Relaxed surfaces of Bi2Pb3Te6 (P3112)

Miller indices refer to the conventional cell with roughly a = 7.8 Å, c = 22.0 Å. A slab's termination, or an adsorbate's site, needn't be the most stable one. Unless it was free, the lattice is the bulk crystal's, which may come from another functional.

A (11-24) slab (24 Bi, 36 Pb and 72 Te atoms), relaxed in r2SCAN+rVV10 with the first 66 atoms held:
132
Lattice="13.5462 0 0 0 27.0045 0 0 0 24.2652" pbc="T T F"
Bi 9.859 9.681 10.432
Pb 9.698 14.171 10.418
Pb 0.924 5.256 10.539
Pb 5.288 5.256 10.539
Pb 9.688 5.256 10.539
Te 3.025 7.558 10.485
Te 7.528 7.563 10.483
Te 12.058 7.576 10.494
Bi 0.776 9.733 10.506
Pb 0.742 14.247 10.524
Te 2.991 16.564 10.491
Te 7.514 16.575 10.496
Te 12.036 16.565 10.477
Bi 0.602 18.758 10.539
Bi 5.222 18.758 10.539
Pb 5.315 23.211 10.472
Te 2.998 25.584 10.502
Te 7.53 25.581 10.513
Te 12.051 25.578 10.5
Bi 0.776 0.778 10.571
Bi 9.859 0.831 10.645
Te 7.528 2.948 10.595
Te 12.058 2.936 10.584
Te 3.025 2.954 10.593
Te 2.998 11.932 10.576
Te 7.53 11.935 10.565
Te 12.051 11.938 10.578
Pb 5.315 14.305 10.606
Te 7.514 20.941 10.581
Te 2.991 20.952 10.586
Te 12.036 20.951 10.601
Pb 0.742 23.269 10.553
Pb 9.698 23.345 10.66
Bi 3.086 11.946 13.62
Pb 2.924 16.436 13.605
Te 0.757 0.841 13.7
Te 5.278 0.839 13.687
Te 9.771 0.845 13.689
Pb 2.915 7.521 13.726
Pb 7.697 7.521 13.726
Pb 12.062 7.521 13.726
Te 0.755 9.828 13.67
Te 5.285 9.841 13.681
Te 9.798 9.823 13.672
Bi 7.549 11.998 13.694
Pb 7.515 16.512 13.712
Te 0.741 18.84 13.684
Te 5.262 18.83 13.665
Te 9.764 18.829 13.679
Bi 7.375 21.023 13.726
Bi 11.995 21.023 13.726
Pb 7.515 25.534 13.741
Pb 12.089 25.476 13.659
Bi 7.549 3.043 13.759
Bi 3.086 3.096 13.833
Te 0.755 5.213 13.783
Te 5.285 5.201 13.771
Te 9.798 5.219 13.781
Te 0.757 14.2 13.753
Te 5.278 14.203 13.766
Te 9.771 14.197 13.764
Pb 12.089 16.57 13.794
Te 0.741 23.206 13.769
Te 5.262 23.216 13.788
Te 9.764 23.217 13.774
Pb 2.924 25.61 13.848
Te 5.293 9.658 7.135
Te 9.751 18.66 7.094
Te 5.292 0.612 7.192
Te 5.271 5.341 7.341
Te 0.738 14.295 7.442
Te 5.311 14.285 7.353
Te 9.78 14.284 7.362
Te 5.274 23.291 7.391
Te 9.72 23.304 7.377
Te 0.768 0.697 7.521
Te 9.807 0.702 7.545
Pb 2.927 2.996 7.517
Pb 7.7 2.982 7.517
Te 0.799 5.282 7.452
Te 9.772 5.251 7.452
Bi 3.154 7.557 7.543
Bi 7.511 7.633 7.545
Te 9.793 9.638 7.473
Te 0.812 9.705 7.487
Pb 2.916 12.065 7.519
Pb 7.424 12.075 7.494
Pb 12.145 12.123 7.519
Te 0.677 18.715 7.492
Te 5.223 18.678 7.527
Pb 12.013 21.049 7.54
Pb 7.634 21.082 7.511
Pb 2.863 21.16 7.544
Te 0.736 23.3 7.471
Pb 12.09 3.175 7.553
Bi 7.321 16.578 7.557
Bi 11.912 16.71 7.554
Bi 7.61 25.572 7.576
Bi 3.101 25.679 7.584
Pb 5.372 0.653 16.746
Pb 9.689 0.711 16.746
Bi 0.738 5.144 16.721
Bi 9.927 5.22 16.723
Pb 5.317 9.601 16.712
Pb 0.926 9.795 16.748
Pb 9.701 9.781 16.748
Te 3.034 12.075 16.72
Te 7.541 12.079 16.744
Bi 9.874 14.102 16.681
Bi 0.837 14.209 16.689
Pb 9.636 18.621 16.722
Pb 5.24 18.732 16.725
Te 11.996 21.103 16.739
Bi 5.139 23.071 16.711
Bi 0.548 23.203 16.708
Pb 0.651 0.702 16.771
Te 3.02 3.138 16.792
Te 7.585 3.071 16.779
Te 2.999 7.526 16.813
Te 7.572 7.494 16.813
Te 7.509 16.481 16.794
Pb 0.861 18.699 16.754
Te 7.45 21.066 16.773
Te 7.511 25.486 16.823
Te 12.044 7.436 16.925
Te 2.947 16.477 16.888
Te 12.047 16.49 16.874
Te 3.007 25.497 16.903
Te 12.084 25.496 16.912
Te 12.066 3.118 17.13
Te 12.065 12.165 17.073
Te 2.978 21.121 17.172

A (11-24) slab (24 Bi, 36 Pb and 72 Te atoms), relaxed in r2SCAN+rVV10 with the first 66 atoms held:
132
Lattice="13.5462 0 0 0 27.0045 0 0 0 30.3238" pbc="T T F"
Pb 9.698 14.171 13.447
Te 3.025 7.558 13.514
Te 7.528 7.563 13.512
Te 12.058 7.576 13.523
Bi 0.776 9.733 13.535
Bi 9.859 9.681 13.462
Te 2.991 16.564 13.521
Te 7.514 16.575 13.526
Te 12.036 16.565 13.506
Pb 5.315 23.211 13.501
Te 2.998 25.584 13.531
Te 7.53 25.581 13.542
Te 12.051 25.578 13.529
Bi 0.776 0.778 13.601
Te 7.528 2.948 13.624
Te 12.058 2.936 13.613
Te 3.025 2.954 13.622
Pb 0.924 5.256 13.568
Pb 5.288 5.256 13.568
Pb 9.688 5.256 13.568
Te 2.998 11.932 13.605
Te 7.53 11.935 13.594
Te 12.051 11.938 13.607
Pb 0.742 14.247 13.554
Pb 5.315 14.305 13.635
Bi 0.602 18.758 13.568
Bi 5.222 18.758 13.568
Te 7.514 20.941 13.61
Te 2.991 20.952 13.615
Te 12.036 20.951 13.63
Pb 0.742 23.269 13.583
Bi 9.859 0.831 13.674
Pb 9.698 23.345 13.689
Bi 3.086 11.946 16.649
Pb 2.924 16.436 16.635
Te 0.757 0.841 16.729
Te 5.278 0.839 16.717
Te 9.771 0.845 16.718
Te 0.755 9.828 16.7
Te 5.285 9.841 16.711
Te 9.798 9.823 16.702
Bi 7.549 11.998 16.723
Pb 7.515 16.512 16.741
Te 0.741 18.84 16.713
Te 5.262 18.83 16.694
Te 9.764 18.829 16.708
Pb 12.089 25.476 16.689
Bi 7.549 3.043 16.788
Te 0.755 5.213 16.812
Te 5.285 5.201 16.801
Te 9.798 5.219 16.81
Pb 2.915 7.521 16.756
Pb 7.697 7.521 16.756
Pb 12.062 7.521 16.756
Te 0.757 14.2 16.782
Te 5.278 14.203 16.795
Te 9.771 14.197 16.793
Pb 12.089 16.57 16.823
Bi 7.375 21.023 16.756
Bi 11.995 21.023 16.756
Te 0.741 23.206 16.798
Te 5.262 23.216 16.818
Te 9.764 23.217 16.803
Pb 7.515 25.534 16.77
Bi 3.086 3.096 16.862
Pb 2.924 25.61 16.877
Te 2.805 7.32 7.025
Bi 3.026 7.404 9.683
Te 5.355 9.69 10.002
Te 9.81 18.643 10.1
Te 5.284 0.634 10.286
Te 9.761 5.28 10.301
Te 5.337 5.285 10.363
Te 5.285 14.312 10.391
Te 9.784 14.29 10.372
Te 5.265 23.261 10.443
Te 0.786 0.699 10.543
Pb 2.825 3.103 10.539
Pb 7.682 3.079 10.511
Te 0.711 5.267 10.497
Te 0.792 9.698 10.497
Te 9.775 9.677 10.502
Pb 7.394 11.877 10.501
Pb 12.207 11.975 10.548
Te 0.755 14.312 10.49
Te 0.646 18.745 10.524
Te 5.321 18.711 10.514
Te 0.735 23.337 10.49
Te 9.794 0.654 10.581
Pb 11.993 3.177 10.563
Bi 7.477 7.51 10.571
Pb 3.061 11.728 10.55
Bi 7.377 16.337 10.584
Bi 12.006 16.389 10.596
Pb 7.536 20.71 10.556
Pb 11.972 20.765 10.559
Pb 2.876 21.181 10.569
Bi 2.964 25.542 10.623
Bi 7.422 25.807 10.596
Te 3.021 12.122 19.743
Bi 0.649 13.975 19.727
Bi 9.737 14.239 19.701
Bi 0.604 23.444 19.74
Bi 5.233 23.392 19.727
Pb 5.434 0.801 19.776
Pb 0.621 0.899 19.823
Pb 9.834 1.049 19.774
Te 3.002 3.1 19.822
Te 7.565 3.078 19.827
Bi 0.703 5.267 19.753
Te 7.484 7.51 19.827
Pb 5.22 9.6 19.761
Pb 0.909 9.698 19.813
Pb 9.598 9.673 19.785
Te 7.559 12.077 19.781
Te 7.508 16.444 19.834
Pb 9.649 18.6 19.755
Pb 5.199 19.016 19.765
Pb 0.763 19.071 19.767
Te 7.419 21.036 19.8
Te 12.094 21.07 19.81
Te 7.529 25.469 19.834
Te 12.038 16.52 19.88
Te 12.058 25.469 19.933
Te 2.988 7.496 20.022
Te 12.11 7.492 19.961
Te 12.058 12.142 20.038
Te 3.011 25.491 19.952
Te 3.036 21.138 20.224
Te 12.128 3.087 20.322
Bi 9.799 5.373 20.641
Te 9.579 5.456 23.299

A (11-22) slab (18 Bi, 27 Pb and 54 Te atoms), relaxed in r2SCAN+rVV10:
99
Lattice="13.5462 0 0 0 23.3612 0 0 0 26.4626" pbc="T T F"
Pb 2.979 18.239 7.371
Te 2.998 8.549 7.682
Te 0.877 20.314 7.701
Te 5.221 20.308 7.741
Pb 5.136 10.739 8.406
Pb 0.828 10.796 8.45
Bi 3.071 22.274 8.557
Te 5.337 1.199 8.673
Bi 7.452 22.683 8.706
Te 3.015 12.95 8.778
Te 7.552 13.013 8.866
Te 12.025 12.984 8.863
Te 0.722 1.197 8.981
Te 9.787 1.243 9.027
Pb 7.717 3.405 9.629
Pb 2.852 3.436 9.685
Bi 5.547 14.94 9.699
Bi 0.367 14.989 9.681
Pb 12.117 3.376 9.829
Te 0.766 5.626 10.099
Te 9.752 5.646 10.122
Te 5.312 5.671 10.131
Te 2.995 17.227 10.204
Te 7.541 17.206 10.178
Te 12.013 17.242 10.195
Bi 3.024 7.685 10.423
Pb 0.761 19.372 10.614
Pb 5.306 19.261 10.654
Pb 9.71 19.51 10.912
Bi 7.638 7.595 10.964
Te 0.745 9.847 11.331
Te 9.765 9.821 11.342
Te 5.236 9.881 11.316
Te 12.05 21.681 11.426
Te 3.074 21.751 11.442
Te 7.475 21.725 11.465
Pb 7.555 12.025 11.692
Bi 0.815 0.408 11.837
Pb 2.936 12.024 11.776
Pb 12.068 12.075 11.854
Bi 9.916 0.354 12.125
Te 0.696 14.329 12.528
Te 5.228 14.361 12.529
Te 3.018 2.516 12.59
Te 7.427 2.476 12.606
Te 12.036 2.519 12.706
Te 9.74 14.317 12.697
Pb 0.944 4.766 13.231
Pb 5.208 4.766 13.231
Pb 9.699 4.766 13.231
Bi 7.455 16.447 13.231
Bi 11.967 16.447 13.231
Te 12.036 7.014 13.757
Te 9.74 18.577 13.766
Te 3.018 7.017 13.872
Te 7.427 7.056 13.857
Te 5.228 18.533 13.934
Te 0.696 18.564 13.934
Bi 9.916 9.178 14.337
Bi 0.815 9.124 14.626
Pb 12.068 20.818 14.609
Pb 2.936 20.87 14.686
Pb 7.555 20.869 14.771
Te 3.074 11.143 15.021
Te 7.475 11.168 14.997
Te 12.05 11.213 15.037
Te 0.745 23.047 15.132
Te 5.236 23.013 15.146
Te 9.765 23.073 15.121
Bi 7.638 1.938 15.499
Pb 9.71 13.384 15.55
Pb 0.761 13.522 15.848
Pb 5.306 13.633 15.809
Bi 3.024 1.848 16.04
Te 5.312 3.862 16.331
Te 9.752 3.887 16.341
Te 2.995 15.667 16.258
Te 7.541 15.688 16.285
Te 12.013 15.652 16.267
Te 0.766 3.907 16.364
Pb 12.117 6.156 16.634
Pb 2.852 6.096 16.777
Pb 7.717 6.127 16.834
Bi 0.367 17.904 16.781
Bi 5.547 17.954 16.764
Te 9.787 8.29 17.435
Te 0.722 8.335 17.482
Te 7.552 19.881 17.597
Te 12.025 19.91 17.6
Te 3.015 19.944 17.685
Te 5.337 8.334 17.789
Bi 7.452 10.211 17.757
Bi 3.071 10.62 17.906
Pb 0.828 22.098 18.013
Pb 5.136 22.155 18.057
Te 5.221 12.586 18.722
Te 2.998 0.984 18.781
Te 0.877 12.579 18.762
Pb 2.979 14.655 19.091

A (10-11) slab (12 Bi, 18 Pb and 36 Te atoms), relaxed in r2SCAN+rVV10 with the first 24 atoms held:
66
Lattice="7.8209 0 0 3.9104 23.0315 0 0 0 27.4221" pbc="T T F"
Te 2.62 6.921 11.561
Te 3.897 14.59 11.574
Te 5.231 22.27 11.568
Pb 7.821 8.8 11.962
Pb 6.435 1.086 12.081
Pb 8.976 16.401 12.208
Te 3.919 2.904 12.68
Te 5.201 10.579 12.687
Te 6.512 18.244 12.706
Bi 2.567 12.263 13.183
Te 6.514 6.258 13.704
Te 7.801 13.94 13.718
Te 9.13 21.61 13.742
Pb 3.91 8.091 14.264
Pb 5.196 15.76 14.294
Pb 2.756 0.383 14.366
Te 9.128 9.923 14.831
Te 7.834 2.237 14.859
Te 10.432 17.588 14.858
Bi 5.344 3.937 15.291
Bi 7.821 19.225 15.507
Te 2.621 5.602 15.867
Te 3.902 13.273 15.87
Te 5.21 20.943 15.891
Te 2.647 8.34 7.216
Te 1.333 0.613 7.275
Pb 6.709 2.331 8.002
Pb 7.798 10.037 7.971
Pb 9.063 17.786 8.158
Te 5.248 11.901 8.335
Te 3.949 4.249 8.355
Te 6.6 19.531 8.404
Bi 1.652 6.216 8.849
Bi 4.138 21.499 9.009
Te 6.566 7.599 9.338
Te 9.201 22.966 9.36
Te 7.902 15.34 9.473
Pb 2.63 1.794 9.801
Pb 3.965 9.507 9.805
Pb 5.432 17.098 10.049
Te 7.819 3.523 10.531
Te 9.101 11.256 10.458
Te 10.42 18.942 10.551
Bi 6.296 12.823 10.9
Bi 5.195 5.15 10.987
Bi 7.86 20.529 11.123
Pb 9.142 15.065 16.382
Pb 7.832 7.343 16.517
Pb 10.379 22.691 16.633
Te 3.886 1.501 17.047
Te 5.189 9.257 16.977
Te 6.504 16.929 17.013
Bi 1 3.042 17.482
Bi 3.682 18.323 17.512
Bi 2.358 10.873 17.659
Te 6.516 4.917 18.016
Te 9.092 20.204 18.062
Pb 3.812 6.846 18.348
Pb 6.356 22.183 18.401
Pb 4.907 14.417 18.543
Te 7.926 12.7 18.551
Te 9.112 8.521 19.146
Te 7.789 0.842 19.15
Te 10.364 16.179 19.151
Bi 6.314 10.495 19.429
Te 3.876 11.978 20.124

A (11-23) slab (18 Bi, 27 Pb and 54 Te atoms), relaxed in r2SCAN+rVV10 with the first 37 atoms held:
99
Lattice="13.5462 0 0 -6.7731 24.944 0 0 0 24.8259" pbc="T T F"
Pb -3.849 19.324 10.554
Te -1.495 21.56 10.681
Te 2.998 21.565 10.684
Te 7.53 21.56 10.694
Bi 0.776 23.737 11.034
Bi -3.687 23.779 11.114
Te 0.755 0.942 11.334
Te 5.285 0.931 11.322
Te 9.798 0.948 11.333
Pb 2.915 3.238 11.574
Pb 7.697 3.238 11.574
Pb 12.062 3.238 11.574
Te 0.755 5.534 11.813
Te 5.285 5.545 11.825
Te 9.798 5.528 11.814
Bi 3.086 7.64 12.034
Bi 7.549 7.683 12.114
Te 0.757 9.859 12.453
Te 5.278 9.86 12.466
Te 9.771 9.854 12.464
Pb 2.924 12.096 12.593
Pb 7.515 12.157 12.708
Pb -1.458 12.204 12.797
Te -3.783 14.459 12.972
Te 0.741 14.469 12.978
Te 5.262 14.463 12.958
Bi -1.551 16.629 13.299
Bi 7.375 16.629 13.299
Te -3.783 18.799 13.626
Te 0.741 18.789 13.62
Te 5.262 18.796 13.641
Pb -1.458 21.054 13.802
Pb 7.515 21.102 13.89
Pb 2.924 21.163 14.005
Te -3.775 23.404 14.135
Te 0.757 23.399 14.145
Te 5.278 23.399 14.132
Te 5.307 19.74 7.328
Te 5.313 23.974 7.71
Bi 3.251 21.912 7.835
Bi 7.345 21.903 7.811
Te -3.723 24.119 8.013
Te 0.761 24.095 7.997
Pb 5.287 1.308 8.337
Pb 0.996 1.441 8.325
Pb 9.63 1.446 8.324
Te 7.616 3.744 8.337
Te 2.995 3.753 8.365
Te 12.05 3.76 8.384
Te -1.515 8.12 8.464
Bi 9.807 5.715 8.83
Bi 0.875 5.82 8.856
Te 2.963 8.017 9.042
Te 7.589 8.04 9.051
Pb 9.851 10.06 9.324
Pb 0.561 10.194 9.329
Pb 5.377 10.361 9.438
Te 2.999 12.617 9.428
Te 7.469 12.623 9.51
Te 2.91 16.932 9.531
Te -1.509 12.581 9.644
Bi 5.291 14.603 9.971
Bi 0.587 14.668 10.008
Te -1.493 16.895 10.149
Te 7.46 16.957 10.211
Pb 5.115 18.907 10.279
Pb 0.779 18.919 10.459
Bi 0.763 0.68 14.725
Te 7.564 2.88 14.734
Bi 9.847 0.675 14.821
Te 12.075 2.826 14.751
Te 3.009 2.853 14.752
Pb 5.305 5.055 14.818
Pb 1.002 5.088 14.974
Pb 9.629 5.074 14.978
Te 3.012 7.378 15.22
Te 7.586 7.373 15.238
Bi 9.911 9.395 15.383
Bi 0.769 9.479 15.387
Te -1.486 7.393 15.545
Te 2.974 11.701 15.735
Te 7.524 11.723 15.834
Te -1.471 11.699 15.98
Pb 9.662 13.859 15.963
Pb 0.854 13.907 16.067
Pb 5.304 13.909 16.068
Te -1.492 16.258 16.306
Te 7.431 16.229 16.418
Bi 5.162 18.174 16.497
Bi 0.526 18.433 16.567
Te 3.01 16.2 16.741
Te 7.53 20.649 16.891
Te -1.445 20.593 16.986
Te 2.947 20.647 17.014
Pb -4.003 22.822 17.129
Pb 0.821 22.812 17.15
Pb 5.331 23.027 17.175
Te 0.808 0.247 17.59
Te 9.773 0.27 17.617

A (10-10) slab (12 Bi, 18 Pb and 36 Te atoms), relaxed in r2SCAN+rVV10 with the first 33 atoms held:
66
Lattice="7.8209 0 0 0 22.0131 0 0 0 28.0729" pbc="T T F"
Pb 0 11.007 11.594
Bi 5.254 7.338 11.743
Bi 2.567 14.675 11.743
Te 5.21 1.755 11.778
Pb 2.625 3.669 11.776
Te 0.02 5.577 11.761
Te 2.62 9.093 11.764
Te 5.201 12.92 11.764
Te 7.801 16.436 11.761
Pb 5.196 18.344 11.776
Te 2.611 20.258 11.778
Bi 0 0 11.917
Te 1.32 1.752 14.029
Pb 6.435 3.669 13.976
Te 3.919 5.582 14.014
Te 6.514 9.089 14.006
Pb 3.91 11.007 14.003
Te 1.307 12.924 14.006
Te 3.902 16.431 14.014
Pb 1.386 18.344 13.976
Te 6.5 20.262 14.029
Bi 3.91 0 14.07
Bi 5.344 7.338 16.206
Bi 2.476 14.675 16.206
Te 5.22 1.761 16.301
Te 0.013 5.586 16.293
Te 2.621 9.099 16.266
Te 5.2 12.915 16.266
Te 7.808 16.427 16.293
Te 2.601 20.252 16.301
Pb 2.756 3.669 16.367
Pb 0 11.007 16.376
Pb 5.065 18.344 16.367
Te 2.614 9.137 7.222
Te 5.207 12.876 7.222
Pb 0 11.007 7.447
Pb 3.91 11.007 9.323
Bi 1.708 7.517 9.433
Bi 6.113 14.496 9.433
Te 6.556 9.113 9.478
Te 1.264 12.9 9.478
Te 4 5.612 9.561
Te 3.821 16.401 9.561
Te 1.334 1.758 9.72
Te 6.487 20.255 9.72
Pb 6.779 3.547 9.758
Pb 1.042 18.466 9.758
Pb 3.91 11.007 18.222
Bi 1.002 7.195 18.531
Te 6.508 9.113 18.546
Te 1.312 12.9 18.546
Bi 6.819 14.819 18.531
Te 1.268 1.754 18.558
Te 6.553 20.259 18.558
Bi 3.91 0 18.736
Pb 6.384 3.74 18.71
Te 3.842 5.57 18.677
Te 3.979 16.443 18.677
Pb 1.437 18.273 18.71
Bi 0 0 20.543
Pb 2.429 3.757 20.653
Pb 5.392 18.256 20.653
Te 5.241 1.72 20.849
Te 7.797 5.553 20.793
Te 0.024 16.46 20.793
Te 2.58 20.293 20.849

A (10-12) slab (12 Bi, 18 Pb and 36 Te atoms), relaxed in r2SCAN+rVV10 with the first 27 atoms held:
66
Lattice="7.8209 0 0 0 25.8472 0 0 0 27.7647" pbc="T T F"
Te 3.89 7.296 11.986
Te 1.32 15.898 11.989
Te 6.532 24.533 11.977
Te 5.218 3.128 12.057
Te 2.601 11.716 12.084
Te 0.02 20.345 12.063
Pb 6.435 17.559 12.949
Pb 1.286 8.913 12.998
Bi 5.254 21.854 12.97
Pb 3.91 0.253 13.071
Te 7.813 6.11 13.901
Te 5.22 14.715 13.929
Te 2.62 23.338 13.908
Te 1.289 1.935 13.977
Te 6.522 10.542 14.003
Te 3.919 19.169 13.984
Bi 6.387 3.467 14.848
Pb 0 25.056 14.766
Pb 5.296 7.76 14.872
Bi 3.91 11.964 15.041
Pb 2.756 16.306 14.986
Te 3.897 4.913 15.841
Te 1.299 13.531 15.843
Te 6.514 22.159 15.816
Te 5.201 0.75 15.913
Te 2.59 9.365 15.922
Te 0.013 17.977 15.927
Pb 5.18 12.468 7.549
Te 3.957 9.762 8.112
Te 2.712 14.089 8.222
Te 1.35 18.336 8.195
Pb 1.518 11.349 9.222
Bi 0.261 15.835 9.3
Pb 6.707 19.809 9.336
Bi 2.441 6.882 9.491
Te 1.201 4.219 9.921
Te 0.075 8.437 9.992
Te 5.297 17.134 10.024
Te 2.64 25.786 10.108
Te 6.505 12.921 10.178
Te 3.989 21.584 10.169
Pb 5.023 10.071 10.961
Pb 2.665 18.867 10.959
Pb 0.135 1.378 11.134
Bi 3.947 14.375 11.141
Bi 1.614 23.275 11.137
Bi 6.701 5.493 11.196
Bi 2.396 2.329 16.712
Bi 7.584 10.604 16.733
Bi 5.234 19.662 16.831
Pb 1.148 6.391 16.85
Pb 6.5 15.097 16.99
Pb 3.793 23.962 17.092
Te 7.768 3.782 17.645
Te 6.476 8.037 17.685
Te 5.189 12.279 17.738
Te 2.622 20.983 17.721
Te 1.235 25.494 17.772
Te 3.857 16.735 17.881
Pb 2.435 14.109 18.595
Bi 1.064 18.135 18.603
Pb 7.543 22.798 18.642
Te 6.506 19.885 19.65
Te 7.807 15.581 19.717
Te 5.064 24.099 19.85
Pb 3.942 21.419 20.397

A (11-21) slab (18 Bi, 27 Pb and 54 Te atoms), relaxed in r2SCAN+rVV10 with the first 39 atoms held:
99
Lattice="13.5462 0 0 -6.7731 22.3577 0 0 0 27.9599" pbc="T T F"
Bi 9.859 8.342 11.92
Bi 0.776 8.358 12.009
Bi -1.551 15.817 12.048
Bi 7.375 15.817 12.048
Bi 7.549 0.919 12.088
Bi 3.086 0.935 12.177
Te 0.755 2.87 13.037
Te 5.285 2.864 13.022
Te 9.798 2.876 13.038
Te -1.495 10.319 13.017
Te 2.998 10.315 13.012
Te 7.53 10.323 13.004
Te -3.783 17.78 13.03
Te 0.741 17.773 13.021
Te 5.262 17.773 13.042
Pb 9.698 12.407 13.827
Pb -1.458 19.871 13.892
Pb -1.485 4.98 13.973
Pb 2.915 4.98 13.973
Pb 7.697 4.98 13.973
Pb 0.742 12.43 13.956
Pb 7.515 19.888 13.991
Pb 5.315 12.447 14.055
Pb 2.924 19.911 14.12
Te 0.755 7.09 14.91
Te 5.285 7.097 14.925
Te 9.798 7.084 14.909
Te -1.511 14.546 14.905
Te 2.991 14.538 14.917
Te 7.514 14.546 14.926
Te -3.775 22.003 14.935
Te 0.757 21.995 14.943
Te 5.278 21.999 14.93
Bi 3.086 9.026 15.77
Bi 0.776 1.603 15.938
Bi 7.549 9.041 15.859
Bi 0.602 16.501 15.899
Bi 5.222 16.501 15.899
Bi 9.859 1.619 16.027
Te 5.306 20.573 7.379
Bi 10.073 0.135 8.518
Bi 0.592 0.237 8.536
Te 12.07 2.216 8.97
Te 2.982 2.137 9.294
Te 7.515 2.159 9.334
Te 0.804 9.642 9.293
Te 9.775 9.635 9.3
Te -1.506 16.996 9.278
Te 7.493 16.978 9.275
Pb 5.504 19.106 10.077
Pb -1.45 11.534 10.195
Pb -3.812 18.86 10.173
Pb 5.315 4.229 10.322
Pb 1.014 4.317 10.296
Pb 9.562 4.315 10.31
Pb 2.711 11.745 10.331
Pb 7.644 11.724 10.306
Pb 0.506 19.016 10.26
Te -1.472 6.401 11.101
Te 3.014 6.417 11.088
Te 7.529 6.393 11.08
Te -3.833 13.854 11.099
Te -1.437 21.267 11.107
Te -6.129 21.333 11.173
Te 3.058 21.352 11.154
Te 5.315 13.81 11.255
Te 0.775 13.864 11.258
Te 7.736 18.348 16.782
Te 3.011 3.54 16.869
Te 7.567 3.531 16.875
Te 12.065 3.516 16.864
Te 0.751 11.012 16.916
Te 9.806 11.035 16.854
Te -1.644 18.356 16.852
Te 2.911 18.488 16.894
Te 5.298 10.942 17.032
Pb 1.02 5.647 17.649
Pb 9.583 5.636 17.632
Pb 5.304 5.765 17.648
Pb 7.391 13.201 17.649
Pb 2.97 13.253 17.666
Pb 0.974 20.741 17.692
Pb -1.382 13.243 17.842
Pb 5.301 20.833 17.766
Pb -4.027 20.699 17.915
Te 3.017 7.769 18.624
Te 7.561 7.764 18.635
Te 9.812 0.327 18.719
Te 0.721 0.381 18.722
Te 0.758 15.282 18.699
Te 5.31 15.32 18.749
Te -1.478 7.823 18.924
Te -3.828 15.089 19.3
Bi 0.577 9.768 19.543
Bi 10.035 9.828 19.484
Bi 7.672 17.184 19.455
Bi -1.824 17.267 19.508
Te -1.475 11.744 20.614
Te -3.801 19.195 20.615

A (2-1-12) slab (18 Bi, 27 Pb and 54 Te atoms), relaxed in r2SCAN+rVV10:
99
Lattice="13.5462 0 0 0 23.3612 0 0 0 25.6014" pbc="T T F"
Te 5.372 4.82 7.239
Te 3.019 8.525 7.237
Te 7.52 8.626 7.248
Te 9.605 12.593 7.236
Te 12.015 16.225 7.212
Te 7.473 16.37 7.228
Te 3.065 0.796 7.335
Te 7.509 0.837 7.293
Te 5.315 20.433 7.269
Pb 5.305 2.167 8.939
Bi 3.26 6.182 8.852
Bi 11.731 13.914 8.863
Bi 7.395 6.271 8.971
Pb 9.512 10.1 9.021
Bi 7.556 14.075 9.016
Pb 9.733 17.516 9.097
Pb 5.466 17.857 9.058
Bi 3.32 21.729 9.066
Bi 7.325 21.838 9.052
Pb 1.024 2.053 9.19
Pb 9.629 2.076 9.191
Pb 5.255 9.764 9.18
Pb 0.554 17.548 9.181
Pb 0.957 9.818 9.258
Te 0.757 14.998 10.839
Te 9.827 22.882 10.844
Te 5.265 7.142 10.908
Te 0.753 7.269 10.902
Te 5.245 15.03 10.942
Te 9.736 14.958 10.898
Te 7.572 19.021 10.912
Te 12.104 19.039 10.862
Te 0.71 22.849 10.874
Te 2.956 3.472 11.005
Te 7.642 3.496 10.996
Te 12.062 3.56 11.036
Te 9.79 7.311 10.978
Te 7.481 11.235 11.023
Te 12.04 11.208 11.003
Te 2.974 11.273 10.968
Te 2.959 19.033 10.977
Te 5.306 22.701 11.035
Bi 9.855 4.807 12.582
Pb 2.86 16.346 12.7
Pb 7.479 16.443 12.738
Bi 0.865 20.279 12.716
Pb 2.771 0.839 12.801
Pb 7.818 0.839 12.801
Pb 12.039 0.839 12.801
Pb 12.167 8.592 12.778
Bi 0.433 12.519 12.801
Bi 5.289 12.519 12.801
Pb 12.167 16.447 12.824
Bi 0.865 4.759 12.886
Pb 7.479 8.596 12.864
Pb 2.86 8.693 12.902
Bi 9.855 20.232 13.019
Te 5.306 2.338 14.567
Te 2.959 6.006 14.625
Te 2.974 13.766 14.633
Te 7.481 13.804 14.578
Te 12.04 13.831 14.598
Te 9.79 17.728 14.623
Te 7.642 21.543 14.606
Te 12.062 21.478 14.565
Te 2.956 21.567 14.597
Te 0.71 2.189 14.728
Te 7.572 6.018 14.689
Te 12.104 6 14.74
Te 5.245 10.009 14.66
Te 9.736 10.081 14.703
Te 0.753 17.769 14.699
Te 5.265 17.897 14.694
Te 9.827 2.157 14.757
Te 0.757 10.041 14.763
Pb 0.957 15.221 16.343
Pb 0.554 7.49 16.42
Pb 5.255 15.275 16.421
Pb 1.024 22.986 16.412
Pb 9.629 22.963 16.411
Bi 7.325 3.201 16.549
Bi 3.32 3.309 16.535
Pb 5.466 7.182 16.543
Pb 9.733 7.523 16.504
Bi 7.556 10.964 16.585
Pb 9.512 14.939 16.581
Bi 7.395 18.768 16.63
Bi 11.731 11.125 16.738
Bi 3.26 18.857 16.749
Pb 5.305 22.872 16.662
Te 7.509 0.84 18.308
Te 3.065 0.881 18.267
Te 5.315 4.606 18.332
Te 7.473 8.669 18.374
Te 12.015 8.814 18.39
Te 9.605 12.446 18.365
Te 7.52 16.413 18.354
Te 3.019 16.514 18.365
Te 5.372 20.219 18.362
